Relaxed surfaces of SnTaNO2 (P-1)

Miller indices refer to the conventional cell with roughly a = 5.3 Å, b = 5.3 Å, c = 7.4 Å, alpha = 111.2°, beta = 90.0°, gamma = 120.0°. A slab's termination, or an adsorbate's site, needn't be the most stable one. Unless it was free, the lattice is the bulk crystal's, which may come from another functional.

A (001) slab (4 N, 8 O, 4 Sn and 4 Ta atoms), relaxed in r2SCAN+rVV10:
20
Lattice="5.1511 0 0 -2.5774 4.6761 0 0 0 26.0975" pbc="T T F"
Sn 2.408 1.757 7.423
O 3.274 0.084 8.547
N 0.569 1.758 8.532
O -1.877 3.426 8.551
Ta 4.948 0.31 9.612
Ta -0.205 3.197 9.645
O 1.468 0.081 10.706
N 4.178 1.749 10.727
O 1.469 3.427 10.71
Sn 2.335 1.752 11.835
Sn -0.41 3.505 14.263
O 3.035 0.5 15.392
O 0.457 1.83 15.388
N 2.899 3.508 15.37
Ta 4.706 0.271 16.485
Ta 2.131 2.06 16.453
O 3.802 1.831 17.546
O 1.229 0.497 17.551
N 1.357 3.499 17.565
Sn -0.483 3.5 18.675
